Relaxed crystal structures

Cs4Au6S5 (P31m), relaxed in r2SCAN+rVV10:
{"group": "P31m", "cell": {"a": 10.243, "c": 5.199}, "sites": [["Cs", "1a", 0, 0, 0], ["Cs", "3c", 0.3991, 0, 0.2849], ["Au", "6d", 0.1704, 0.7169, 0.7616], ["S", "2b", "1/3", "2/3", 0.994], ["S", "3c", 0.7512, 0, 0.5213]]}

CsLiAu2S2 (Cmme), relaxed in r2SCAN+rVV10:
{"group": "Cmme", "cell": {"a": 6.481, "b": 6.734, "c": 13.35}, "sites": [["Li", "4a", 0.25, 0, 0], ["S", "4g", 0, 0.25, 0.0687], ["Au", "8n", 0.2616, 0.25, 0.1885], ["S", "4g", 0, 0.25, 0.6794], ["Cs", "4g", 0, 0.25, 0.4073]]}

CsNaAu2S2 (Cmme), relaxed in r2SCAN+rVV10:
{"group": "Cmme", "cell": {"a": 6.813, "b": 7.013, "c": 13.524}, "sites": [["Na", "4a", 0.25, 0, 0], ["S", "4g", 0, 0.25, 0.0922], ["Au", "8n", 0.263, 0.25, 0.2021], ["S", "4g", 0, 0.25, 0.6734], ["Cs", "4g", 0, 0.25, 0.4093]]}

CsNaAu2S2 (Cm), relaxed in r2SCAN+rVV10:
{"group": "Cm", "cell": {"a": 10.223, "b": 6.905, "c": 5.066, "beta": 80.08}, "sites": [["Cs", "2a", 0, 0.5, 0.5], ["Na", "2a", 0.0572, 0, 0.8606], ["Au", "4b", 0.2597, 0.2548, 0.0309], ["S", "2a", 0.1879, 0, 0.3163], ["S", "2a", 0.8143, 0, 0.7242]]}

CsK2Au3S3 (Cmcm), relaxed in r2SCAN+rVV10:
{"group": "Cmcm", "cell": {"a": 19.375, "b": 8.102, "c": 6.544}, "sites": [["Cs", "4c", 0, 0.6205, 0.25], ["K", "8g", 0.3356, 0.6319, 0.25], ["Au", "4a", 0, 0, 0], ["Au", "8e", 0.3252, 0, 0], ["S", "4c", 0, 0.2002, 0.25], ["S", "8g", 0.3243, 0.2044, 0.25]]}

CsLiAu2S2 (Cmme), relaxed in r2SCAN+rVV10:
{"group": "Cmme", "cell": {"a": 6.187, "b": 17.045, "c": 5.69}, "sites": [["Cs", "4g", 0, 0.25, 0.2239], ["Li", "4a", 0.25, 0, 0], ["Au", "8k", 0.25, 0.0868, 0.5], ["S", "8m", 0, 0.0998, 0.8054]]}

CsLi2Au3S3 (Pmma), relaxed in r2SCAN+rVV10:
{"group": "Pmma", "cell": {"a": 6.15, "b": 11.76, "c": 5.632}, "sites": [["Cs", "2f", 0.25, 0.5, 0.233], ["Li", "4g", 0, 0.1459, 0], ["Au", "2c", 0, 0, 0.5], ["Au", "4h", 0, 0.2589, 0.5], ["S", "2e", 0.25, 0, 0.1845], ["S", "4k", 0.25, 0.2844, 0.8074]]}

CsLiAu2S2 (Cmme), relaxed in PBEsol:
{"group": "Cmme", "cell": {"a": 6.181, "b": 17.033, "c": 5.647}, "sites": [["Cs", "4g", 0, 0.25, 0.223], ["Li", "4a", 0.25, 0, 0], ["Au", "8k", 0.25, 0.0865, 0.5], ["S", "8m", 0, 0.1, 0.805]]}

CsLiAu2S2 (Cccm), relaxed in PBEsol:
{"group": "Cccm", "cell": {"a": 5.498, "b": 17.175, "c": 6.29}, "sites": [["Cs", "4f", 0.25, 0.75, 0], ["Li", "4a", 0, 0, 0.25], ["Au", "8h", 0, 0.5855, 0.25], ["S", "8l", 0.192, 0.1001, 0]]}

CsNa2Au3S3 (Pmma), relaxed in r2SCAN+rVV10:
{"group": "Pmma", "cell": {"a": 6.833, "b": 12.457, "c": 5.499}, "sites": [["Cs", "2f", 0.25, 0.5, 0.2254], ["Na", "4g", 0, 0.1502, 0], ["Au", "2c", 0, 0, 0.5], ["Au", "4h", 0, 0.2799, 0.5], ["S", "2e", 0.25, 0, 0.2152], ["S", "4k", 0.25, 0.2983, 0.7811]]}

CsNa2Au3S3 (Pmma), relaxed in PBEsol:
{"group": "Pmma", "cell": {"a": 6.853, "b": 12.68, "c": 5.448}, "sites": [["Cs", "2f", 0.25, 0.5, 0.2221], ["Na", "4g", 0, 0.1509, 0], ["Au", "2c", 0, 0, 0.5], ["Au", "4h", 0, 0.2854, 0.5], ["S", "2e", 0.25, 0, 0.2175], ["S", "4k", 0.25, 0.3005, 0.7798]]}
